Relaxed structures from a DFT study of tBuOH adsorbed on hydroxylated monoclinic HfO2(-111), with 2.3 terminal OH and 2.3 bridging OH per nm²

They can include metastable forms and reference structures, such as a clean host or a free molecule. Learned potentials proposed many of the starting structures, and made any amorphous part.

A slab (C4H22Hf36O79), relaxed in r2SCAN+rVV10 with the first 45 atoms held:
141
Lattice="11.8704 0 0 -4.9449 11.0328 0 0 0 32" pbc="T T F"
H 5.751 0.775 5.004
H 0.148 4.439 5
H 6.411 8.122 5.001
O 6.536 0.742 5.556
O 0.933 4.409 5.553
O 7.196 8.091 5.554
H 7.313 2.317 5.789
H 1.708 5.995 5.787
H -3.897 9.674 5.787
O 7.827 3.063 6.194
O 2.221 6.74 6.193
O -3.384 10.418 6.194
O 10.59 0.437 6.717
O 4.985 4.115 6.717
O -0.62 7.793 6.717
O 4.18 0.523 6.891
O -1.425 4.201 6.891
O 4.84 7.878 6.891
O 1.743 1.992 7.309
Hf 9.5 2.307 7.263
O 8.008 5.67 7.308
Hf 3.895 5.984 7.263
O 2.403 9.348 7.307
Hf -1.71 9.662 7.263
Hf 6.26 0.164 7.485
O 8.253 0.694 7.528
Hf 3.756 2.563 7.468
Hf 0.655 3.841 7.484
O 2.648 4.372 7.528
Hf -1.849 6.241 7.467
Hf 6.92 7.519 7.484
O -2.957 8.05 7.527
Hf 4.416 9.918 7.467
Hf 0.508 0.409 7.787
Hf 6.774 4.087 7.787
Hf 1.168 7.764 7.787
O 5.817 2.115 8.188
O 0.213 5.793 8.187
O 6.478 9.47 8.187
O -0.555 2.245 8.378
O 5.71 5.923 8.378
O 0.104 9.6 8.378
O 8.502 3.201 8.729
O 2.897 6.879 8.728
O -2.708 10.556 8.728
O 3.699 2.768 9.433
O -1.905 6.455 9.444
O 4.361 10.119 9.433
O 6.613 0.148 9.78
O 1.004 3.833 9.795
O 7.284 7.503 9.8
O 0.206 0.296 9.94
O 6.471 3.979 9.939
O 0.865 7.655 9.943
Hf 5.493 1.975 10.293
Hf -0.135 5.67 10.327
Hf 6.16 9.329 10.296
Hf -0.268 2.279 10.542
Hf 6.002 5.959 10.543
Hf 0.392 9.632 10.548
O 4.223 0.414 10.607
O -1.387 4.088 10.615
O 4.886 7.77 10.608
O 9.624 1.681 10.671
O 4.019 5.361 10.673
Hf 2.91 7.18 10.742
O -1.579 9.034 10.691
Hf -2.696 10.847 10.748
Hf 8.508 3.492 10.752
Hf 8.362 0.12 10.979
Hf 2.757 3.794 10.973
Hf -2.824 7.46 11.029
O 1.772 1.794 11.345
O 8.033 5.469 11.365
O 2.429 9.156 11.352
O 7.23 1.945 11.501
O 1.637 5.633 11.509
O -3.966 9.303 11.515
O 4.548 3.002 11.846
O 5.208 10.364 11.84
O -1.066 6.655 11.907
O -0.276 2.541 12.572
O 5.974 6.208 12.574
O 0.384 9.917 12.577
O 8.794 3.502 12.909
O 3.216 7.212 12.901
O -2.405 10.894 12.915
O 2.42 3.657 13.079
O -3.184 7.332 13.135
O 3.09 11.021 13.081
Hf 1.474 1.68 13.493
Hf 7.725 5.351 13.503
Hf 2.127 9.045 13.502
Hf 1.993 5.621 13.731
O 6.243 8.75 13.711
O 5.594 1.399 13.757
Hf 7.588 1.926 13.807
Hf 4.492 3.211 13.807
O 0.002 5.057 13.784
Hf -3.626 9.297 13.789
Hf 5.15 10.569 13.803
O 0.913 7.457 13.927
O 0.233 0.107 13.976
Hf -1.267 3.466 14.03
O 6.5 3.774 14.015
Hf -1.124 6.887 13.966
Hf 5.005 7.157 14.029
Hf -0.604 10.826 14.041
O 9.666 1.57 14.417
O 4.035 5.248 14.399
O -1.572 8.958 14.424
O 3.258 1.67 14.576
O 9.484 5.281 14.56
O 3.918 9.02 14.575
O 0.428 2.698 15.104
O 6.673 6.404 15.106
O 1.078 10.065 15.1
H 0.946 3.43 15.495
H 7.168 7.178 15.478
H 1.596 10.811 15.502
O 7.316 1.335 15.739
O 7.88 8.784 15.722
O 1.712 5.202 15.758
H 0.447 6.166 16.081
H 2.538 5.216 16.25
O -0.442 6.621 16.164
H 8.121 1.285 16.261
H -3.219 8.768 16.292
H -2.002 4.477 16.844
H -2.967 6.76 16.959
H -0.295 4.189 17.292
C -1.201 4.745 17.537
C -0.944 6.248 17.482
C -2.222 7.021 17.711
H -2.017 8.094 17.68
H 1.046 6.09 18.318
H 0.345 7.717 18.396
H -1.514 4.454 18.541
C 0.126 6.652 18.489
H -2.635 6.785 18.692
H -0.213 6.449 19.506

A slab (C4H22Hf36O79), relaxed in r2SCAN+rVV10 with the first 45 atoms held:
141
Lattice="11.8704 0 0 -4.9449 11.0328 0 0 0 32" pbc="T T F"
H 5.751 0.775 5.004
H 0.148 4.439 5
H 6.411 8.122 5.001
O 6.536 0.742 5.556
O 0.933 4.409 5.553
O 7.196 8.091 5.554
H 7.313 2.317 5.789
H 1.708 5.995 5.787
H -3.897 9.674 5.787
O 7.827 3.063 6.194
O 2.221 6.74 6.193
O -3.384 10.418 6.194
O 10.59 0.437 6.717
O 4.985 4.115 6.717
O -0.62 7.793 6.717
O 4.18 0.523 6.891
O -1.425 4.201 6.891
O 4.84 7.878 6.891
O 1.743 1.992 7.309
Hf 9.5 2.307 7.263
O 8.008 5.67 7.308
Hf 3.895 5.984 7.263
O 2.403 9.348 7.307
Hf -1.71 9.662 7.263
Hf 6.26 0.164 7.485
O 8.253 0.694 7.528
Hf 3.756 2.563 7.468
Hf 0.655 3.841 7.484
O 2.648 4.372 7.528
Hf -1.849 6.241 7.467
Hf 6.92 7.519 7.484
O -2.957 8.05 7.527
Hf 4.416 9.918 7.467
Hf 0.508 0.409 7.787
Hf 6.774 4.087 7.787
Hf 1.168 7.764 7.787
O 5.817 2.115 8.188
O 0.213 5.793 8.187
O 6.478 9.47 8.187
O -0.555 2.245 8.378
O 5.71 5.923 8.378
O 0.104 9.6 8.378
O 8.502 3.201 8.729
O 2.897 6.879 8.728
O -2.708 10.556 8.728
O 3.702 2.765 9.434
O -1.906 6.446 9.432
O 4.359 10.132 9.443
O 6.624 0.148 9.8
O 1.008 3.826 9.78
O 7.27 7.509 9.794
O 0.205 0.3 9.942
O 6.472 3.974 9.941
O 0.866 7.656 9.939
Hf 5.501 1.974 10.298
Hf -0.114 5.652 10.293
Hf 6.13 9.347 10.325
Hf -0.268 2.277 10.545
Hf 5.998 5.957 10.542
Hf 0.397 9.637 10.544
O 4.227 0.415 10.606
O -1.384 4.092 10.606
O 4.879 7.765 10.616
O 9.631 1.68 10.692
O 4.019 5.358 10.671
O -1.585 9.037 10.674
Hf -2.694 10.857 10.742
Hf 8.513 3.491 10.751
Hf 2.903 7.17 10.751
Hf 8.385 0.104 11.03
Hf 2.757 3.798 10.978
Hf -2.849 7.472 10.975
O 1.77 1.801 11.348
O 8.038 5.472 11.35
O 2.428 9.148 11.366
O 7.244 1.946 11.521
O 1.623 5.622 11.499
O -3.967 9.309 11.509
O 4.55 3.007 11.843
O -1.058 6.68 11.848
O 5.197 10.331 11.9
O -0.272 2.572 12.571
O 5.991 6.218 12.573
O 0.37 9.887 12.576
O 8.801 3.54 12.919
O 3.185 7.176 12.904
O -2.381 10.89 12.899
O 2.431 3.667 13.079
O -3.186 7.337 13.082
O 3.083 11.008 13.14
Hf 1.471 1.692 13.494
Hf 7.736 5.361 13.499
Hf 2.122 9.025 13.506
O 5.588 1.394 13.725
Hf -3.613 9.303 13.733
Hf 7.587 1.94 13.801
Hf 4.491 3.215 13.806
O -0.012 5.079 13.758
Hf 1.982 5.603 13.805
Hf -1.115 6.892 13.809
O 6.267 8.74 13.782
O 0.255 0.108 13.889
Hf -1.262 3.476 14.033
O 6.501 3.784 13.991
Hf 4.994 7.148 14.026
O 0.894 7.45 14.016
Hf 5.144 10.565 13.958
Hf -0.599 10.833 14.031
O 9.643 1.604 14.417
O 4.059 5.248 14.415
O -1.575 8.927 14.406
O 3.258 1.666 14.575
O -2.349 5.351 14.578
O 3.883 8.947 14.557
O 0.416 2.707 15.097
O 6.679 6.385 15.112
O 1.066 10.071 15.107
H 0.935 3.456 15.496
H 7.19 7.118 15.512
H 1.565 10.834 15.493
O 7.231 1.415 15.74
O 1.709 5.004 15.736
O -3.919 8.892 15.759
H 6.672 9.787 16.124
O 5.81 10.301 16.123
H 2.515 4.955 16.257
H -3.112 8.897 16.282
H 7.965 1.451 16.358
H 9.818 1.573 16.915
H 3.291 10.471 16.915
H 3.957 8.964 17.527
C 5.382 10.586 17.485
H -0.443 1.408 17.58
C 10.398 1.06 17.684
C 3.97 10.048 17.655
H 6.332 8.8 18.259
H -4.513 10.248 18.305
C 6.338 9.878 18.434
H 3.591 10.29 18.649
H 10.021 1.339 18.67
H 6.036 10.062 19.466

A slab (C4H22Hf36O79), relaxed in r2SCAN+rVV10 with the first 45 atoms held:
141
Lattice="11.8704 0 0 -4.9449 11.0328 0 0 0 32" pbc="T T F"
H 5.751 0.775 5.004
H 0.148 4.439 5
H 6.411 8.122 5.001
O 6.536 0.742 5.556
O 0.933 4.409 5.553
O 7.196 8.091 5.554
H 7.313 2.317 5.789
H 1.708 5.995 5.787
H -3.897 9.674 5.787
O 7.827 3.063 6.194
O 2.221 6.74 6.193
O -3.384 10.418 6.194
O 10.59 0.437 6.717
O 4.985 4.115 6.717
O -0.62 7.793 6.717
O 4.18 0.523 6.891
O -1.425 4.201 6.891
O 4.84 7.878 6.891
O 1.743 1.992 7.309
Hf 9.5 2.307 7.263
O 8.008 5.67 7.308
Hf 3.895 5.984 7.263
O 2.403 9.348 7.307
Hf -1.71 9.662 7.263
Hf 6.26 0.164 7.485
O 8.253 0.694 7.528
Hf 3.756 2.563 7.468
Hf 0.655 3.841 7.484
O 2.648 4.372 7.528
Hf -1.849 6.241 7.467
Hf 6.92 7.519 7.484
O -2.957 8.05 7.527
Hf 4.416 9.918 7.467
Hf 0.508 0.409 7.787
Hf 6.774 4.087 7.787
Hf 1.168 7.764 7.787
O 5.817 2.115 8.188
O 0.213 5.793 8.187
O 6.478 9.47 8.187
O -0.555 2.245 8.378
O 5.71 5.923 8.378
O 0.104 9.6 8.378
O 8.502 3.201 8.729
O 2.897 6.879 8.728
O -2.708 10.556 8.728
O 3.701 2.764 9.433
O -1.907 6.443 9.432
O 4.361 10.133 9.445
O 6.624 0.147 9.8
O 1.007 3.826 9.78
O 7.269 7.511 9.795
O 0.205 0.299 9.943
O 6.471 3.974 9.94
O 0.866 7.657 9.939
Hf 5.5 1.974 10.297
Hf -0.113 5.652 10.293
Hf 6.13 9.349 10.327
Hf -0.268 2.277 10.545
Hf 5.997 5.957 10.542
Hf 0.398 9.636 10.544
O 4.226 0.415 10.605
O -1.383 4.092 10.61
O 4.878 7.767 10.616
O 9.631 1.679 10.69
O 4.019 5.36 10.671
O -1.587 9.037 10.672
Hf -2.694 10.857 10.742
Hf 8.512 3.491 10.75
Hf 2.903 7.171 10.751
Hf 8.386 0.104 11.031
Hf 2.757 3.799 10.976
Hf -2.849 7.471 10.973
O 1.77 1.801 11.347
O 8.035 5.47 11.349
O 2.429 9.149 11.366
O 7.244 1.946 11.518
O 1.623 5.623 11.499
O -3.969 9.309 11.514
O 4.548 3.011 11.84
O -1.057 6.681 11.845
O 5.201 10.336 11.91
O -0.276 2.561 12.572
O 5.989 6.224 12.572
O 0.369 9.885 12.574
O 8.8 3.536 12.919
O 3.185 7.178 12.905
O -2.382 10.891 12.898
O 2.429 3.666 13.077
O -3.186 7.335 13.075
O 3.085 11.01 13.139
Hf 1.472 1.691 13.493
Hf 7.731 5.36 13.499
Hf 2.122 9.026 13.509
O 5.582 1.394 13.709
O -0.015 5.078 13.749
Hf -3.612 9.297 13.73
Hf 7.581 1.937 13.798
Hf 4.488 3.214 13.803
Hf 1.981 5.604 13.8
Hf -1.116 6.891 13.806
O 6.265 8.745 13.796
O 0.263 0.106 13.916
Hf -1.266 3.477 14.029
O 6.497 3.781 13.986
Hf 4.992 7.146 14.031
O 0.892 7.449 14.015
Hf 5.145 10.568 13.968
Hf -0.598 10.833 14.03
O 9.646 1.603 14.434
O 4.055 5.248 14.413
O -1.575 8.929 14.403
O 3.258 1.667 14.576
O -2.35 5.351 14.574
O 3.882 8.951 14.559
O 0.417 2.719 15.094
O 6.676 6.375 15.105
O 1.064 10.072 15.103
H 0.936 3.474 15.486
H 7.195 7.11 15.5
H 1.568 10.835 15.49
O 7.214 1.394 15.722
O 1.702 5 15.731
O -3.91 8.779 15.737
H 6.627 9.636 16.066
O 5.816 10.217 16.164
H 7.968 1.384 16.315
H 2.504 4.95 16.257
H -3.103 8.783 16.259
H 0.352 1.256 16.951
H 9.735 1.472 17.026
C 5.891 10.739 17.525
H 8.723 0.09 17.561
H -3.817 10.814 17.557
C 0.28 0.457 17.689
C 9.657 0.633 17.722
H 6.627 8.848 18.273
H 4.862 9.012 18.315
C 5.805 9.542 18.463
H 0.345 0.888 18.69
H 9.654 1.026 18.739
H 5.865 9.867 19.504

A slab (C4H22Hf36O79), relaxed in r2SCAN+rVV10 with the first 45 atoms held:
141
Lattice="11.8704 0 0 -4.9449 11.0328 0 0 0 32" pbc="T T F"
H 5.751 0.775 5.004
H 0.148 4.439 5
H 6.411 8.122 5.001
O 6.536 0.742 5.556
O 0.933 4.409 5.553
O 7.196 8.091 5.554
H 7.313 2.317 5.789
H 1.708 5.995 5.787
H -3.897 9.674 5.787
O 7.827 3.063 6.194
O 2.221 6.74 6.193
O -3.384 10.418 6.194
O 10.59 0.437 6.717
O 4.985 4.115 6.717
O -0.62 7.793 6.717
O 4.18 0.523 6.891
O -1.425 4.201 6.891
O 4.84 7.878 6.891
O 1.743 1.992 7.309
Hf 9.5 2.307 7.263
O 8.008 5.67 7.308
Hf 3.895 5.984 7.263
O 2.403 9.348 7.307
Hf -1.71 9.662 7.263
Hf 6.26 0.164 7.485
O 8.253 0.694 7.528
Hf 3.756 2.563 7.468
Hf 0.655 3.841 7.484
O 2.648 4.372 7.528
Hf -1.849 6.241 7.467
Hf 6.92 7.519 7.484
O -2.957 8.05 7.527
Hf 4.416 9.918 7.467
Hf 0.508 0.409 7.787
Hf 6.774 4.087 7.787
Hf 1.168 7.764 7.787
O 5.817 2.115 8.188
O 0.213 5.793 8.187
O 6.478 9.47 8.187
O -0.555 2.245 8.378
O 5.71 5.923 8.378
O 0.104 9.6 8.378
O 8.502 3.201 8.729
O 2.897 6.879 8.728
O -2.708 10.556 8.728
O 3.701 2.765 9.435
O -1.909 6.435 9.433
O 4.356 10.119 9.432
O 6.614 0.151 9.791
O 1.006 3.826 9.792
O 7.271 7.5 9.784
O 0.204 0.303 9.941
O 6.471 3.976 9.937
O 0.864 7.651 9.937
Hf 5.493 1.979 10.297
Hf -0.114 5.652 10.294
Hf 6.151 9.331 10.291
Hf 5.995 5.952 10.544
Hf 0.392 9.63 10.545
O 4.229 0.413 10.621
Hf -0.27 2.278 10.579
O -1.378 4.088 10.625
O 4.883 7.766 10.619
O 9.625 1.681 10.686
O 4.016 5.357 10.674
O -1.584 9.036 10.669
Hf -2.699 10.852 10.747
Hf 8.52 3.497 10.755
Hf 2.904 7.169 10.751
Hf 8.361 0.115 10.984
Hf 2.753 3.794 10.986
Hf -2.85 7.478 10.975
O 1.777 1.796 11.35
O 8.032 5.468 11.356
O 2.428 9.142 11.351
O 7.246 1.962 11.512
O 1.623 5.626 11.514
O -3.976 9.313 11.492
O 4.554 3.009 11.844
O -1.052 6.683 11.841
O 5.207 10.354 11.837
O -0.279 2.52 12.614
O 5.977 6.205 12.577
O 0.374 9.872 12.577
O 3.19 7.193 12.924
O -2.403 10.871 12.915
O 8.829 3.548 12.966
O 2.429 3.658 13.082
O -3.186 7.356 13.055
O 3.065 10.994 13.073
Hf 1.47 1.671 13.499
Hf 7.727 5.369 13.503
Hf 2.13 9.031 13.508
O 5.606 1.388 13.73
O 6.258 8.728 13.735
Hf 7.604 1.923 13.79
Hf 4.5 3.207 13.806
O -0.036 5.066 13.8
Hf 1.972 5.595 13.806
Hf -1.114 6.915 13.799
Hf -3.624 9.281 13.798
Hf 5.152 10.55 13.798
O 0.245 0.079 14.011
O 6.512 3.771 14.003
Hf 4.998 7.139 14.037
O 0.902 7.445 14.014
Hf -0.596 10.826 14.03
Hf -1.267 3.457 14.147
O 9.665 1.501 14.352
O 4.053 5.241 14.413
O -1.552 8.928 14.418
O 3.279 1.657 14.566
O -2.382 5.452 14.593
O 3.92 9.008 14.576
O 0.505 2.683 15.092
O 6.673 6.388 15.108
O 1.077 10.068 15.099
H 1.009 3.441 15.489
H 7.192 7.145 15.491
H 1.597 10.818 15.492
O 7.311 1.345 15.727
O 7.966 8.679 15.732
O 1.732 5.001 15.751
H 8.137 1.3 16.217
H 9.549 4.55 16.237
H 2.565 4.958 16.228
H -3.093 8.637 16.245
O 9.893 3.637 16.278
H -0.433 1.646 16.989
H 9.772 1.124 17.283
C 10.572 1.775 17.639
H 0.271 4.037 17.636
C 10.135 3.227 17.672
H 8.029 2.82 17.951
C -0.642 4.125 18.226
H -0.957 5.172 18.207
C 8.821 3.411 18.413
H 8.516 4.461 18.406
H 10.832 1.459 18.649
H -0.426 3.857 19.261
H 8.932 3.101 19.453

A slab (C4H22Hf36O79), relaxed in r2SCAN+rVV10 with the first 45 atoms held:
141
Lattice="11.8704 0 0 -4.9449 11.0328 0 0 0 32" pbc="T T F"
H 5.751 0.775 5.004
H 0.148 4.439 5
H 6.411 8.122 5.001
O 6.536 0.742 5.556
O 0.933 4.409 5.553
O 7.196 8.091 5.554
H 7.313 2.317 5.789
H 1.708 5.995 5.787
H -3.897 9.674 5.787
O 7.827 3.063 6.194
O 2.221 6.74 6.193
O -3.384 10.418 6.194
O 10.59 0.437 6.717
O 4.985 4.115 6.717
O -0.62 7.793 6.717
O 4.18 0.523 6.891
O -1.425 4.201 6.891
O 4.84 7.878 6.891
O 1.743 1.992 7.309
Hf 9.5 2.307 7.263
O 8.008 5.67 7.308
Hf 3.895 5.984 7.263
O 2.403 9.348 7.307
Hf -1.71 9.662 7.263
Hf 6.26 0.164 7.485
O 8.253 0.694 7.528
Hf 3.756 2.563 7.468
Hf 0.655 3.841 7.484
O 2.648 4.372 7.528
Hf -1.849 6.241 7.467
Hf 6.92 7.519 7.484
O -2.957 8.05 7.527
Hf 4.416 9.918 7.467
Hf 0.508 0.409 7.787
Hf 6.774 4.087 7.787
Hf 1.168 7.764 7.787
O 5.817 2.115 8.188
O 0.213 5.793 8.187
O 6.478 9.47 8.187
O -0.555 2.245 8.378
O 5.71 5.923 8.378
O 0.104 9.6 8.378
O 8.502 3.201 8.729
O 2.897 6.879 8.728
O -2.708 10.556 8.728
O 3.697 2.764 9.435
O -1.906 6.448 9.437
O 4.358 10.12 9.434
O 6.612 0.147 9.784
O 1.007 3.825 9.788
O 7.275 7.5 9.789
O 0.206 0.299 9.938
O 6.472 3.978 9.939
O 0.866 7.654 9.939
Hf 5.49 1.976 10.296
Hf -0.117 5.656 10.299
Hf 6.153 9.331 10.297
Hf -0.267 2.276 10.545
Hf 5.998 5.954 10.546
Hf 0.394 9.631 10.546
O 4.225 0.413 10.625
O -1.38 4.091 10.619
O 4.886 7.768 10.62
O 9.626 1.682 10.674
O 4.019 5.359 10.674
O -1.581 9.035 10.681
Hf 8.511 3.495 10.752
Hf 2.907 7.172 10.751
Hf -2.7 10.846 10.754
Hf 8.361 0.119 10.983
Hf 2.755 3.796 10.985
Hf -2.848 7.475 10.996
O 1.771 1.79 11.36
O 8.037 5.472 11.361
O 2.432 9.148 11.356
O 7.235 1.948 11.501
O 1.63 5.629 11.506
O -3.971 9.304 11.498
O 4.552 3.012 11.845
O 5.21 10.368 11.843
O -1.055 6.678 11.858
O -0.277 2.536 12.576
O 5.982 6.204 12.577
O 0.387 9.894 12.576
O 8.799 3.512 12.916
O 3.199 7.202 12.922
O -2.41 10.873 12.933
O 2.424 3.66 13.082
O -3.174 7.339 13.099
O 3.086 11.013 13.083
Hf 1.47 1.679 13.513
Hf 7.731 5.354 13.511
Hf 2.132 9.036 13.509
O 5.598 1.396 13.732
O 6.25 8.744 13.711
Hf 7.593 1.925 13.804
Hf 4.495 3.218 13.808
O -0.007 5.068 13.761
Hf 1.989 5.604 13.804
Hf -1.113 6.874 13.828
Hf -3.628 9.278 13.835
Hf 5.154 10.565 13.807
O 0.236 0.096 14.003
Hf -1.262 3.459 14.037
O 6.509 3.771 14.012
Hf 5.009 7.147 14.036
O 0.906 7.449 14.008
Hf -0.594 10.842 14.026
O 9.664 1.566 14.408
O 4.061 5.245 14.403
O -1.522 8.925 14.414
O 3.267 1.673 14.565
O -2.352 5.315 14.56
O 3.924 9.018 14.576
O 0.419 2.711 15.101
O 6.688 6.4 15.098
O 1.074 10.069 15.096
H 0.936 3.457 15.502
H 7.198 7.153 15.503
H 1.586 10.817 15.506
O 7.301 1.328 15.728
O 1.722 5.013 15.736
O 7.941 8.711 15.733
H -1.248 8.972 16.233
H 8.083 1.288 16.285
H 2.524 4.96 16.262
H -0.195 6.84 16.278
H -3.22 8.775 16.398
H -1.886 6.485 16.813
C -0.875 6.743 17.137
O -1.544 9.06 17.159
H 1.094 8.648 17.307
H -0.476 5.908 17.716
C -0.88 8.043 17.936
C 0.544 8.493 18.237
H 1.07 7.743 18.834
H 0.531 9.434 18.79
H -2.713 7.568 18.97
C -1.699 7.896 19.206
H -1.758 8.856 19.722
H -1.243 7.167 19.877
